Relaxed point defects in BiAlO3 (R3c)

Each is one defect in a periodic cell, named by the atoms that it adds and removes. Nearby atoms may have rearranged, and its site needn't be the most stable one. Unless it was free, the lattice is the bulk crystal's, which may come from another functional.

One interstitial Cu atom (Al16Bi16CuO48, charge +1), loosely relaxed in r2SCAN:
81
Lattice="-5.3726 -9.3057 0 -10.7453 0 0 -5.3726 -3.1019 -8.9046" pbc="T T T"
Bi -16.151 -12.393 -8.879
Al -18.819 -10.811 -8.132
Al -16.117 -6.192 -8.124
Al -10.735 -6.188 -8.135
Al -13.423 -10.849 -8.026
O -9.579 -11.43 -7.19
O -18.582 -9.237 -7.172
O -9.512 -7.227 -7.183
O -12.26 -6.802 -7.205
O -12.176 -2.526 -7.152
O -14.934 -11.458 -7.096
O -13.232 -9.249 -7.113
O -14.881 -7.199 -7.08
O -6.902 -6.777 -7.132
O -15.862 -4.661 -7.066
O -10.551 -4.595 -7.122
O -6.795 -2.543 -7.095
Bi -13.253 -4.576 -6.773
Bi -16.062 -9.277 -6.675
Bi -10.742 -9.257 -6.694
Bi -8.042 -4.615 -6.688
Al -8.11 -7.749 -5.971
Al -13.413 -7.764 -5.897
Al -5.361 -3.004 -5.943
Al -10.698 -3.064 -5.835
O -13.541 -6.121 -4.961
O -8.367 -6.125 -4.96
Bi -15.757 -5.785 -4.953
O -14.64 -3.77 -4.97
O -16.334 -10.795 -4.894
O -10.946 -10.784 -4.903
O -14.694 -8.736 -4.874
O -9.338 -8.722 -4.938
O -17.392 -8.494 -4.949
O -11.921 -8.339 -4.942
O -6.604 -4.089 -4.924
O -11.998 -4.045 -4.916
O -9.209 -3.672 -4.882
Bi -13.401 -10.85 -4.441
Bi -7.985 -10.725 -4.424
Bi -10.743 -6.167 -4.441
Cu -6.801 -7.055 -3.774
Al -10.778 -9.291 -3.681
Al -16.054 -9.327 -3.609
Al -13.375 -4.586 -3.636
Al -8.065 -4.626 -3.62
O -4.208 -5.255 -2.791
O -9.438 -10.151 -2.653
O -12.268 -9.873 -2.706
O -6.847 -9.947 -2.671
O -10.564 -7.676 -2.696
O -12.167 -5.589 -2.664
O -9.585 -5.236 -2.675
O -13.258 -3.018 -2.692
O -7.758 -3.046 -2.675
O -9.461 -1.085 -2.684
O -6.854 -5.587 -2.588
O -15.827 -7.87 -2.472
Bi -13.482 -7.713 -2.249
Bi -10.725 -3.076 -2.203
Bi -5.356 -3.124 -2.246
Bi -8.366 -7.957 -2.066
Al -5.414 -6.212 -1.499
Al -10.799 -6.162 -1.405
Al -2.668 -1.605 -1.396
Al -8.047 -1.536 -1.431
O -13.704 -9.219 -0.49
O -12.048 -7.184 -0.468
O -14.635 -6.726 -0.473
O -5.644 -4.563 -0.525
O -9.279 -2.594 -0.456
O -3.954 -2.555 -0.457
O -11.904 -2.158 -0.458
O -6.541 -2.08 -0.455
O -8.272 -9.323 -0.358
O -6.645 -7.211 -0.388
O -9.323 -6.842 -0.405
O -10.975 -4.599 -0.422
Bi -5.394 -9.149 -0.111
Bi -13.417 -4.668 -0.031
Bi -8.041 -4.662 -0.032

One interstitial Cu atom (Al16Bi16CuO48, charge +3), loosely relaxed in r2SCAN:
81
Lattice="-5.3726 -9.3057 0 -10.7453 0 0 -5.3726 -3.1019 -8.9046" pbc="T T T"
Bi -16.118 -12.327 -8.878
Al -18.834 -10.863 -8.131
Al -13.415 -10.839 -8.113
Al -16.13 -6.197 -8.124
Al -10.751 -6.206 -8.034
O -17.484 -11.767 -7.155
O -12.139 -11.808 -7.188
O -18.588 -9.235 -7.205
O -13.171 -9.239 -7.152
O -14.904 -11.479 -7.127
O -9.546 -11.421 -7.116
O -14.908 -7.171 -7.072
O -9.459 -7.147 -7.107
O -12.288 -6.767 -7.132
O -6.878 -6.759 -7.091
O -15.874 -4.573 -7.148
O -10.546 -4.614 -7.055
Bi -16.204 -9.551 -6.799
Bi -10.69 -9.344 -6.686
Bi -13.397 -4.766 -6.722
Bi -8.179 -4.752 -6.702
Al -5.398 -3.023 -5.99
Al -13.352 -7.811 -5.917
Al -8.092 -7.755 -5.889
Al -10.771 -3.143 -5.829
O -17.357 -8.459 -4.963
Bi -15.939 -6.791 -5.005
O -16.347 -10.819 -4.913
O -10.989 -10.771 -4.939
O -9.312 -8.766 -4.923
O -14.742 -8.677 -4.942
O -11.907 -8.331 -4.898
O -13.641 -6.161 -4.941
O -8.303 -6.131 -4.901
O -12.133 -4.035 -4.92
O -6.691 -3.937 -4.908
O -9.271 -3.697 -4.867
O -14.818 -3.746 -4.78
Bi -10.763 -6.273 -4.422
Bi -13.409 -1.558 -4.416
Bi -8.041 -1.636 -4.414
Cu -5.405 -4.565 -3.785
Al -10.744 -9.282 -3.681
Al -16.122 -9.365 -3.626
Al -13.375 -4.642 -3.625
Al -8.151 -4.644 -3.641
O -15.898 -7.694 -2.76
O -6.682 -5.436 -2.763
O -12.189 -9.967 -2.653
O -6.901 -9.89 -2.708
O -10.482 -7.703 -2.7
O -12.165 -5.659 -2.679
O -13.199 -3.033 -2.654
O -7.898 -3.025 -2.662
O -9.47 -0.961 -2.676
O -4.085 -0.936 -2.671
O -9.555 -5.259 -2.624
O -4.138 -5.21 -2.649
Bi -13.493 -7.776 -2.231
Bi -8.064 -7.789 -2.226
Bi -10.725 -3.149 -2.194
Bi -5.443 -2.691 -2.028
Al -5.368 -6.153 -1.479
Al -10.756 -6.208 -1.412
Al -8.153 -1.52 -1.388
Al -2.654 -1.533 -1.404
O -13.722 -9.22 -0.46
O -8.22 -9.191 -0.506
O -12.009 -7.227 -0.467
O -6.69 -7.046 -0.538
O -14.611 -6.747 -0.517
O -9.287 -6.81 -0.414
O -11.047 -4.597 -0.449
O -5.627 -4.527 -0.424
O -9.361 -2.553 -0.442
O -3.969 -2.412 -0.372
O -11.928 -2.11 -0.438
O -6.644 -2.043 -0.337
Bi -7.97 -4.752 -0.047
Bi -2.706 -4.67 -0.022
Bi -0.046 -0.055 -0.019

One interstitial Cu atom (Al16Bi16CuO48, charge -1), loosely relaxed in r2SCAN:
81
Lattice="-5.3726 -9.3057 0 -10.7453 0 0 -5.3726 -3.1019 -8.9046" pbc="T T T"
Bi -13.453 -7.784 -8.865
Al -18.771 -10.895 -8.183
Al -13.456 -10.855 -8.106
Al -16.149 -6.206 -8.051
Al -10.775 -6.199 -8.134
O -20.193 -11.728 -7.187
O -12.284 -6.812 -7.174
O -6.959 -6.796 -7.17
O -12.153 -2.608 -7.168
O -14.922 -11.521 -7.137
O -13.413 -9.26 -7.104
O -9.532 -7.317 -7.12
O -10.484 -4.656 -7.119
O -16.022 -4.64 -7.113
O -6.76 -2.468 -7.078
O -18.469 -9.319 -7.029
O -14.891 -7.148 -7.044
Bi -10.808 -9.194 -6.931
Bi -16.048 -9.275 -6.665
Bi -13.484 -4.59 -6.663
Bi -8.11 -4.601 -6.689
Al -5.467 -3.195 -5.853
Al -10.74 -3.119 -5.921
Al -13.421 -7.744 -5.842
Al -8.012 -7.655 -5.838
Bi -8.772 -10.47 -5.281
O -16.199 -10.769 -4.953
O -11.845 -8.426 -4.999
O -8.33 -6.062 -4.987
O -17.22 -8.256 -4.894
O -12.012 -4.104 -4.925
O -6.679 -4.142 -4.88
O -14.701 -3.86 -4.911
O -9.264 -3.676 -4.887
O -14.629 -8.716 -4.793
O -13.56 -6.188 -4.841
O -5.599 -1.697 -4.637
O -9.159 -8.431 -4.509
Bi -16.058 -6.162 -4.433
Bi -10.767 -6.218 -4.418
Bi -8.138 -1.548 -4.446
Cu -12.349 -2.129 -3.922
Al -8.045 -4.669 -3.651
Al -16.12 -9.251 -3.61
Al -10.823 -9.272 -3.56
Al -13.441 -4.644 -3.616
O -12.36 -9.846 -2.708
O -6.796 -5.731 -2.724
O -9.532 -5.299 -2.675
O -7.828 -3.074 -2.653
O -9.521 -1.061 -2.666
O -15.824 -7.71 -2.608
O -10.685 -7.686 -2.616
O -12.137 -5.566 -2.631
O -4.181 -5.284 -2.642
O -6.836 -9.78 -2.539
O -13.317 -3.128 -2.529
O -4.244 -0.912 -2.452
Bi -8.089 -7.833 -2.293
Bi -5.311 -2.995 -2.29
Bi -13.454 -7.712 -2.243
Bi -10.612 -3.156 -2.149
Al -10.764 -6.222 -1.382
Al -5.407 -6.196 -1.409
Al -8.043 -1.523 -1.421
Al -2.694 -1.544 -1.446
O -13.691 -9.209 -0.539
O -5.673 -4.57 -0.495
O -11.897 -2.174 -0.475
O -6.509 -2.073 -0.486
O -8.255 -9.302 -0.367
O -12.044 -7.173 -0.417
O -6.659 -7.195 -0.421
O -9.304 -6.868 -0.428
O -10.923 -4.619 -0.387
O -3.903 -2.602 -0.368
O -9.272 -2.538 -0.393
O -14.657 -6.75 -0.345
Bi -2.695 -4.591 -0.06
Bi -10.689 -9.295 -0.041
Bi -0.097 -0.029 -0.027

One interstitial Cu atom (Al16Bi16CuO48, charge -3), loosely relaxed in r2SCAN:
81
Lattice="-5.3726 -9.3057 0 -10.7453 0 0 -5.3726 -3.1019 -8.9046" pbc="T T T"
Al -13.361 -10.886 -8.227
Al -18.745 -10.855 -8.123
Al -16.141 -6.209 -8.126
Al -10.79 -6.199 -8.031
O -14.895 -11.753 -7.311
O -20.324 -11.587 -7.27
O -9.499 -7.323 -7.188
O -6.903 -6.81 -7.182
Bi -10.689 -9.463 -7.087
O -12.319 -6.785 -7.135
O -12.163 -2.673 -7.141
O -13.072 -9.315 -6.984
O -14.93 -7.334 -7.029
O -6.863 -2.537 -7.01
O -15.902 -4.773 -6.885
Bi -13.558 -4.671 -6.865
Bi -8.167 -4.647 -6.869
O -18.699 -9.491 -6.803
Bi -16.114 -9.283 -6.836
O -10.511 -4.856 -6.797
Al -8.037 -7.778 -5.931
Al -13.369 -7.712 -5.877
Al -10.823 -3.193 -5.907
Al -5.377 -3.101 -5.946
Bi -13.886 -10.685 -5.226
O -10.694 -10.701 -5.028
O -13.661 -6.093 -4.995
O -8.263 -6.123 -5.006
O -17.176 -8.308 -4.934
O -14.59 -3.664 -4.882
O -9.257 -3.668 -4.867
O -16.418 -10.903 -4.818
O -11.919 -4.152 -4.76
O -6.575 -4.077 -4.773
O -11.94 -8.235 -4.716
Bi -10.708 -6.131 -4.653
Bi -5.403 -6.066 -4.691
Bi -8.152 -10.788 -4.59
O -9.147 -8.59 -4.588
O -14.53 -8.554 -4.489
Al -10.727 -9.29 -3.688
Al -13.377 -4.688 -3.717
Al -8.063 -4.673 -3.657
Cu -6.711 -2.335 -3.67
Al -16.143 -9.293 -3.626
O -6.926 -9.857 -2.751
O -14.944 -5.431 -2.809
O -9.569 -5.43 -2.801
O -6.805 -5.741 -2.68
O -12.225 -9.882 -2.592
Bi -13.389 -7.867 -2.573
O -12.185 -5.726 -2.649
O -13.127 -3.105 -2.621
O -4.098 -1.049 -2.614
Bi -8.196 -7.777 -2.48
Bi -10.717 -3.114 -2.466
O -9.622 -1.051 -2.468
O -15.889 -7.907 -2.352
O -10.491 -7.871 -2.415
O -8.102 -3.286 -2.32
Bi -4.916 -3.289 -2.083
Al -5.401 -6.267 -1.461
Al -10.743 -6.211 -1.425
Al -8.032 -1.58 -1.406
Al -2.592 -1.477 -1.435
O -8.155 -9.134 -0.601
O -10.769 -4.514 -0.578
O -13.658 -9.187 -0.518
O -11.812 -2.098 -0.511
Bi -15.99 -9.282 -0.392
O -9.168 -6.73 -0.4
O -5.751 -4.657 -0.396
Bi -10.75 -9.27 -0.254
O -11.883 -7.175 -0.263
O -14.611 -6.635 -0.302
O -6.497 -2.087 -0.345
O -6.441 -7.173 -0.201
Bi -8.115 -4.55 -0.186
Bi -2.789 -4.612 -0.244
O -9.163 -2.406 -0.081
O -3.777 -2.203 -0.069

One interstitial Cu atom (Al16Bi16CuO48, charge -2, atomic moments summing to 0.9 μB), loosely relaxed in r2SCAN:
81
Lattice="-5.3726 -9.3057 0 -10.7453 0 0 -5.3726 -3.1019 -8.9046" pbc="T T T"
Al -13.352 -10.909 -8.233
Al -18.768 -10.865 -8.121
Al -16.11 -6.201 -8.133
Al -10.755 -6.214 -8.059
O -14.853 -11.766 -7.275
O -17.635 -6.899 -7.253
O -20.305 -11.617 -7.235
O -12.308 -6.78 -7.167
Bi -10.666 -9.461 -7.099
O -14.899 -7.346 -7.066
O -9.485 -7.315 -7.125
O -12.145 -2.627 -7.136
O -6.837 -2.571 -7.056
O -13.054 -9.302 -6.97
Bi -16.156 -9.217 -6.903
O -15.908 -4.802 -6.873
O -10.521 -4.809 -6.906
O -18.728 -9.47 -6.818
Bi -13.572 -4.658 -6.82
Bi -8.176 -4.586 -6.788
Al -5.381 -3.101 -5.95
Al -8.035 -7.774 -5.887
Al -13.345 -7.689 -5.875
Al -10.844 -3.206 -5.908
Bi -14.01 -10.585 -5.306
O -10.692 -10.681 -5.03
O -17.156 -8.333 -4.951
O -13.674 -6.083 -5.003
O -8.146 -6.138 -4.987
O -9.271 -3.769 -4.906
O -16.356 -10.954 -4.75
O -11.961 -4.149 -4.788
O -6.587 -4.037 -4.776
O -14.616 -3.661 -4.847
O -11.91 -8.176 -4.707
Bi -8.181 -10.769 -4.61
Bi -10.729 -6.096 -4.625
Bi -5.415 -6.057 -4.613
O -9.124 -8.597 -4.546
O -14.525 -8.536 -4.477
Cu -6.883 -2.214 -3.814
Al -10.735 -9.271 -3.683
Al -13.396 -4.684 -3.678
Al -16.161 -9.292 -3.609
Al -8.058 -4.676 -3.637
O -6.954 -9.885 -2.759
O -9.521 -5.48 -2.777
O -12.122 -5.767 -2.727
O -6.76 -5.688 -2.66
O -14.89 -5.425 -2.739
O -12.239 -9.871 -2.612
Bi -13.4 -7.859 -2.566
O -4.124 -1.105 -2.632
O -13.146 -3.169 -2.543
O -15.915 -7.884 -2.367
O -10.461 -7.901 -2.38
Bi -8.179 -7.764 -2.437
O -8.097 -3.267 -2.354
Bi -10.743 -3.08 -2.445
O -9.651 -1.036 -2.42
Bi -5.101 -3.173 -2.205
Al -10.724 -6.217 -1.432
Al -5.356 -6.235 -1.437
Al -8.044 -1.582 -1.415
Al -2.603 -1.527 -1.442
O -8.2 -9.19 -0.587
O -10.838 -4.538 -0.576
O -13.635 -9.219 -0.489
O -11.784 -2.096 -0.521
Bi -15.987 -9.258 -0.393
O -9.186 -6.742 -0.359
O -5.609 -4.623 -0.398
O -6.45 -2.122 -0.448
O -11.915 -7.159 -0.287
O -14.627 -6.693 -0.268
Bi -10.805 -9.22 -0.222
O -6.48 -7.147 -0.229
Bi -8.07 -4.55 -0.159
O -3.75 -2.447 -0.185
Bi -2.712 -4.569 -0.121
O -9.139 -2.452 -0.089

One interstitial Cu atom (Al16Bi16CuO48, atomic moments summing to 0.9 μB), loosely relaxed in r2SCAN:
81
Lattice="-5.3726 -9.3057 0 -10.7453 0 0 -5.3726 -3.1019 -8.9046" pbc="T T T"
Bi -13.424 -7.789 -8.868
Al -18.808 -10.854 -8.146
Al -13.462 -10.872 -8.115
Al -10.771 -6.191 -8.112
Al -16.143 -6.201 -8.033
O -20.299 -11.566 -7.192
O -14.96 -11.478 -7.163
O -13.25 -9.277 -7.113
O -14.872 -7.207 -7.082
O -9.51 -7.24 -7.141
O -12.265 -6.817 -7.133
O -6.908 -6.85 -7.146
O -15.958 -4.653 -7.057
O -10.491 -4.62 -7.144
O -12.196 -2.579 -7.108
O -6.822 -2.571 -7.142
O -18.569 -9.319 -7.006
Bi -10.849 -9.182 -6.804
Bi -16.133 -9.268 -6.665
Bi -13.491 -4.614 -6.668
Bi -8.096 -4.63 -6.674
Al -8.058 -7.696 -5.864
Al -10.741 -3.129 -5.931
Al -5.468 -3.149 -5.9
Al -13.464 -7.726 -5.835
Bi -8.628 -10.628 -5.111
O -16.191 -10.794 -4.93
O -10.965 -10.821 -4.894
O -17.282 -8.318 -4.877
O -11.926 -8.344 -4.929
O -13.682 -6.136 -4.877
O -8.282 -6.1 -4.947
O -12.001 -4.153 -4.923
O -6.672 -4.075 -4.854
O -14.653 -3.695 -4.923
O -9.266 -3.705 -4.918
O -14.675 -8.731 -4.847
O -9.31 -8.527 -4.706
Bi -13.542 -10.84 -4.43
Bi -10.775 -6.212 -4.42
Bi -5.39 -6.165 -4.43
Cu -12.132 -2.274 -3.771
Al -8.048 -4.669 -3.652
Al -10.81 -9.269 -3.598
Al -16.127 -9.239 -3.599
Al -13.46 -4.651 -3.618
O -12.287 -9.935 -2.708
O -15.822 -7.668 -2.651
O -12.18 -5.655 -2.652
O -6.822 -5.705 -2.682
O -9.567 -5.301 -2.691
O -4.235 -5.228 -2.679
O -9.479 -0.976 -2.651
O -4.155 -0.99 -2.659
O -10.611 -7.724 -2.589
O -7.966 -3.088 -2.625
O -6.809 -9.773 -2.509
O -13.293 -3.165 -2.512
Bi -8.09 -7.818 -2.262
Bi -5.298 -3.021 -2.255
Bi -13.454 -7.72 -2.213
Bi -10.444 -3.193 -2.094
Al -2.672 -1.548 -1.47
Al -10.758 -6.236 -1.381
Al -5.396 -6.193 -1.413
Al -8.017 -1.505 -1.4
O -13.632 -9.206 -0.493
O -5.648 -4.595 -0.455
O -6.529 -2.115 -0.464
O -8.338 -9.276 -0.44
O -12.007 -7.16 -0.369
O -6.623 -7.238 -0.428
O -9.241 -6.81 -0.44
O -14.601 -6.738 -0.439
O -10.916 -4.612 -0.415
O -3.946 -2.581 -0.435
O -11.929 -2.158 -0.407
O -9.272 -2.489 -0.346
Bi -2.684 -4.563 -0.065
Bi -0.097 -0.054 -0.051
Bi -10.751 -9.273 -0.022

One interstitial Cu atom (Al16Bi16CuO48, charge +2, atomic moments summing to 1 μB), loosely relaxed in r2SCAN:
81
Lattice="-5.3726 -9.3057 0 -10.7453 0 0 -5.3726 -3.1019 -8.9046" pbc="T T T"
Bi -10.798 -3.102 -8.87
Al -18.834 -10.825 -8.131
Al -16.114 -6.203 -8.129
Al -10.725 -6.192 -8.134
Al -13.43 -10.844 -8.029
O -9.602 -11.422 -7.18
O -18.63 -9.243 -7.191
O -12.258 -6.801 -7.208
O -6.899 -6.801 -7.151
O -14.927 -11.462 -7.081
O -13.232 -9.252 -7.111
O -14.885 -7.218 -7.092
O -9.505 -7.183 -7.134
O -15.889 -4.668 -7.066
O -10.596 -4.588 -7.136
O -6.806 -2.58 -7.117
O -12.178 -2.505 -7.137
Bi -13.211 -4.578 -6.783
Bi -16.025 -9.304 -6.676
Bi -10.728 -9.221 -6.694
Bi -7.984 -4.59 -6.682
Al -8.1 -7.775 -5.978
Al -13.407 -7.761 -5.898
Al -5.359 -2.984 -5.929
Al -10.684 -3.074 -5.83
O -13.537 -6.121 -4.97
Bi -15.692 -5.733 -4.979
O -14.648 -3.749 -4.959
O -16.32 -10.811 -4.873
O -10.989 -10.767 -4.913
O -14.695 -8.749 -4.899
O -9.338 -8.738 -4.938
O -17.403 -8.498 -4.944
O -11.915 -8.311 -4.932
O -11.991 -4.058 -4.915
O -6.612 -4.054 -4.924
O -9.22 -3.768 -4.901
O -8.207 -6.219 -4.847
Bi -13.387 -10.829 -4.427
Bi -7.979 -10.739 -4.424
Bi -10.736 -6.166 -4.421
Cu -6.761 -7.03 -3.779
Al -10.772 -9.293 -3.687
Al -16.068 -9.338 -3.632
Al -13.37 -4.587 -3.637
Al -8.072 -4.606 -3.607
O -4.194 -5.226 -2.775
O -9.444 -10.166 -2.654
O -6.853 -9.954 -2.669
O -12.269 -9.858 -2.71
O -16.028 -7.739 -2.681
O -10.565 -7.694 -2.68
O -12.168 -5.637 -2.697
O -9.583 -5.237 -2.659
O -13.237 -3.031 -2.685
O -7.801 -3.025 -2.677
O -6.849 -5.568 -2.598
O -9.468 -0.999 -2.645
Bi -13.434 -7.699 -2.24
Bi -5.332 -3.13 -2.234
Bi -10.704 -3.042 -2.199
Bi -8.377 -7.975 -2.058
Al -5.426 -6.204 -1.492
Al -10.788 -6.157 -1.408
Al -2.663 -1.615 -1.398
Al -8.046 -1.525 -1.419
O -13.67 -9.233 -0.457
O -12.081 -7.163 -0.497
O -14.686 -6.818 -0.522
O -5.639 -4.578 -0.511
O -9.282 -2.591 -0.453
O -3.95 -2.566 -0.458
O -6.54 -2.089 -0.457
O -8.308 -9.334 -0.359
O -6.665 -7.225 -0.397
O -9.339 -6.854 -0.393
O -11.005 -4.594 -0.441
O -11.904 -2.15 -0.448
Bi -5.388 -9.167 -0.058
Bi -13.401 -4.66 -0.025
Bi -8.031 -4.65 -0.026

One interstitial Ni atom (Al16Bi16NiO48, charge +2), loosely relaxed in r2SCAN:
81
Lattice="-5.3726 -9.3057 0 -10.7453 0 0 -5.3726 -3.1019 -8.9046" pbc="T T T"
Bi -16.127 -12.355 -8.868
Al -18.831 -10.866 -8.129
Al -13.416 -10.836 -8.123
Al -16.138 -6.202 -8.13
Al -10.753 -6.198 -8.034
O -18.592 -9.249 -7.202
O -13.164 -9.242 -7.162
O -12.131 -2.499 -7.155
O -6.773 -2.501 -7.181
O -14.915 -11.461 -7.136
O -9.552 -11.433 -7.122
O -14.89 -7.187 -7.115
O -9.473 -7.17 -7.11
O -12.284 -6.76 -7.12
O -6.896 -6.766 -7.116
O -15.894 -4.588 -7.144
O -10.527 -4.613 -7.062
Bi -16.171 -9.488 -6.77
Bi -10.704 -9.332 -6.683
Bi -13.416 -4.73 -6.697
Bi -8.129 -4.71 -6.679
Al -5.393 -3.04 -5.965
Al -13.363 -7.809 -5.921
Al -8.09 -7.763 -5.898
Al -10.767 -3.145 -5.837
O -14.742 -8.703 -4.961
O -17.377 -8.48 -4.958
O -16.358 -10.83 -4.921
O -10.986 -10.774 -4.934
O -9.32 -8.762 -4.927
O -11.912 -8.333 -4.903
Bi -15.959 -6.742 -4.932
O -13.661 -6.181 -4.937
O -8.291 -6.137 -4.912
O -12.111 -4.066 -4.916
O -6.707 -3.923 -4.908
O -9.274 -3.699 -4.867
O -14.792 -3.748 -4.793
Bi -10.749 -6.251 -4.425
Bi -8.032 -1.64 -4.414
Bi -2.694 -1.555 -4.41
Ni -5.399 -4.57 -3.776
Al -10.746 -9.28 -3.677
Al -16.122 -9.373 -3.644
Al -13.398 -4.648 -3.621
Al -8.116 -4.648 -3.639
O -15.894 -7.694 -2.791
O -12.203 -9.946 -2.657
O -6.892 -9.891 -2.703
O -10.479 -7.702 -2.7
O -12.159 -5.668 -2.688
O -6.689 -5.447 -2.739
O -13.192 -3.037 -2.658
O -7.889 -3.024 -2.652
O -9.48 -0.97 -2.679
O -4.081 -0.935 -2.677
O -9.555 -5.255 -2.646
O -4.12 -5.216 -2.624
Bi -8.035 -7.774 -2.234
Bi -13.48 -7.747 -2.229
Bi -10.735 -3.131 -2.2
Bi -5.452 -2.743 -2.041
Al -5.368 -6.135 -1.486
Al -10.747 -6.207 -1.42
Al -8.146 -1.513 -1.394
Al -2.66 -1.531 -1.408
O -13.72 -9.22 -0.466
O -8.235 -9.19 -0.51
O -12 -7.231 -0.469
O -6.659 -7.088 -0.536
O -14.617 -6.761 -0.507
O -11.044 -4.596 -0.469
O -9.266 -6.79 -0.43
O -5.625 -4.525 -0.421
O -9.36 -2.547 -0.446
O -3.952 -2.43 -0.37
O -11.929 -2.111 -0.446
O -6.655 -2.043 -0.321
Bi -8.019 -4.706 -0.024
Bi -2.723 -4.663 -0.021
Bi -0.045 -0.028 -0.011

One interstitial Ni atom (Al16Bi16NiO48, charge +4), loosely relaxed in r2SCAN:
81
Lattice="-5.3726 -9.3057 0 -10.7453 0 0 -5.3726 -3.1019 -8.9046" pbc="T T T"
Bi -16.107 -12.335 -8.867
Al -18.831 -10.868 -8.101
Al -13.434 -10.833 -8.103
Al -16.151 -6.179 -8.09
Al -10.759 -6.204 -8.007
O -12.153 -11.79 -7.181
O -18.542 -9.241 -7.171
O -15.896 -4.546 -7.15
O -14.92 -11.477 -7.109
O -9.546 -11.416 -7.086
O -13.216 -9.22 -7.141
O -9.502 -7.212 -7.109
O -12.328 -6.753 -7.136
O -6.93 -6.712 -7.086
O -10.523 -4.627 -7.051
O -12.142 -2.528 -7.146
O -15.001 -7.14 -6.94
Bi -16.167 -9.496 -6.794
Bi -10.69 -9.348 -6.677
Bi -13.411 -4.706 -6.712
Bi -8.139 -4.705 -6.677
Al -5.41 -3.024 -5.968
Al -13.342 -7.808 -5.902
Al -8.093 -7.739 -5.884
Al -10.772 -3.137 -5.826
O -17.313 -8.356 -4.955
O -16.392 -10.792 -4.923
O -11.03 -10.772 -4.926
O -9.287 -8.799 -4.905
O -14.722 -8.684 -4.892
O -11.889 -8.318 -4.899
Bi -15.86 -6.773 -4.872
O -13.662 -6.177 -4.891
O -8.34 -6.124 -4.9
O -12.128 -4.064 -4.913
O -6.705 -3.945 -4.903
O -14.815 -3.745 -4.774
O -9.286 -3.675 -4.823
Bi -10.743 -6.263 -4.406
Bi -13.425 -1.602 -4.445
Bi -8.043 -1.635 -4.417
Ni -5.398 -4.574 -3.778
Al -10.759 -9.296 -3.678
Al -16.137 -9.394 -3.61
Al -8.135 -4.653 -3.635
Al -13.368 -4.647 -3.593
O -15.882 -7.695 -2.754
O -6.669 -5.453 -2.765
O -12.227 -9.952 -2.653
O -6.955 -9.873 -2.73
O -10.473 -7.728 -2.685
O -13.163 -3.042 -2.651
O -4.164 -1.052 -2.672
O -12.149 -5.666 -2.648
O -9.528 -5.265 -2.589
O -4.132 -5.199 -2.62
O -7.825 -3.028 -2.63
O -9.516 -1.022 -2.649
Bi -13.436 -7.771 -2.193
Bi -8.072 -7.764 -2.223
Bi -10.741 -3.153 -2.17
Bi -5.483 -2.769 -2.026
Al -5.361 -6.16 -1.472
Al -10.749 -6.208 -1.388
Al -8.168 -1.52 -1.369
Al -2.664 -1.546 -1.418
O -8.247 -9.205 -0.515
O -6.699 -7.029 -0.521
O -14.618 -6.744 -0.481
O -5.671 -4.502 -0.456
O -13.743 -9.229 -0.441
O -12.009 -7.241 -0.449
O -9.296 -6.821 -0.396
O -11.04 -4.608 -0.395
O -9.34 -2.585 -0.401
O -3.986 -2.479 -0.419
O -11.924 -2.097 -0.445
O -6.622 -2.049 -0.362
Bi -7.978 -4.753 -0.061
Bi -13.44 -4.677 -0.005
Bi -0.059 -0.031 -0.005

One interstitial Ni atom (Al16Bi16NiO48), loosely relaxed in r2SCAN:
81
Lattice="-5.3726 -9.3057 0 -10.7453 0 0 -5.3726 -3.1019 -8.9046" pbc="T T T"
Bi -16.113 -12.365 -8.881
Al -18.823 -10.851 -8.129
Al -13.405 -10.862 -8.117
Al -16.118 -6.213 -8.108
Al -10.751 -6.194 -8.031
O -9.609 -11.416 -7.207
O -18.62 -9.258 -7.171
O -13.151 -9.265 -7.172
O -14.856 -7.232 -7.154
O -6.804 -2.577 -7.15
O -14.946 -11.42 -7.149
O -9.443 -7.144 -7.113
O -12.224 -6.801 -7.071
O -6.848 -6.835 -7.092
O -15.879 -4.624 -7.076
O -10.491 -4.583 -7.111
O -12.169 -2.538 -7.125
Bi -16.135 -9.399 -6.715
Bi -10.725 -9.278 -6.687
Bi -13.418 -4.657 -6.702
Bi -8.054 -4.677 -6.656
Al -13.398 -7.789 -5.924
Al -8.078 -7.763 -5.884
Al -5.349 -3.041 -5.947
Al -10.741 -3.14 -5.846
O -10.944 -10.766 -4.955
O -14.741 -8.753 -4.972
O -14.503 -3.578 -4.994
O -16.326 -10.853 -4.899
O -9.369 -8.699 -4.931
O -17.398 -8.513 -4.9
O -11.968 -8.363 -4.876
O -13.726 -6.164 -4.931
O -8.215 -6.147 -4.868
O -11.984 -4.174 -4.9
O -6.708 -3.912 -4.891
O -9.232 -3.704 -4.911
Bi -16.016 -6.602 -4.836
Bi -18.769 -10.822 -4.436
Bi -10.743 -6.227 -4.444
Bi -8.01 -1.646 -4.422
Ni -5.308 -4.454 -3.791
Al -10.736 -9.271 -3.669
Al -16.107 -9.366 -3.634
Al -8.067 -4.686 -3.578
Al -13.407 -4.644 -3.635
O -15.896 -7.674 -2.782
O -12.16 -10.002 -2.657
O -10.492 -7.703 -2.673
O -12.188 -5.711 -2.698
O -9.651 -5.219 -2.71
O -13.156 -3.043 -2.687
O -4.049 -0.955 -2.703
O -9.424 -0.943 -2.691
O -17.537 -9.951 -2.609
O -4.093 -5.234 -2.588
O -7.908 -3.047 -2.634
O -7.04 -5.671 -2.382
Bi -13.478 -7.699 -2.24
Bi -8.029 -7.727 -2.238
Bi -10.747 -3.086 -2.202
Bi -5.45 -2.772 -2.081
Al -5.397 -6.134 -1.483
Al -10.748 -6.2 -1.432
Al -8.126 -1.506 -1.388
Al -2.652 -1.525 -1.399
O -13.679 -9.214 -0.464
O -14.596 -6.766 -0.516
O -9.207 -6.765 -0.472
O -11.018 -4.595 -0.486
O -8.293 -9.237 -0.439
O -6.559 -7.268 -0.445
O -11.984 -7.21 -0.444
O -5.617 -4.573 -0.385
O -9.376 -2.51 -0.442
O -3.955 -2.487 -0.417
O -11.968 -2.166 -0.392
O -6.655 -2.105 -0.33
Bi -7.983 -4.68 -0.063
Bi -5.414 -9.306 -0.028
Bi -2.723 -4.638 -0.015
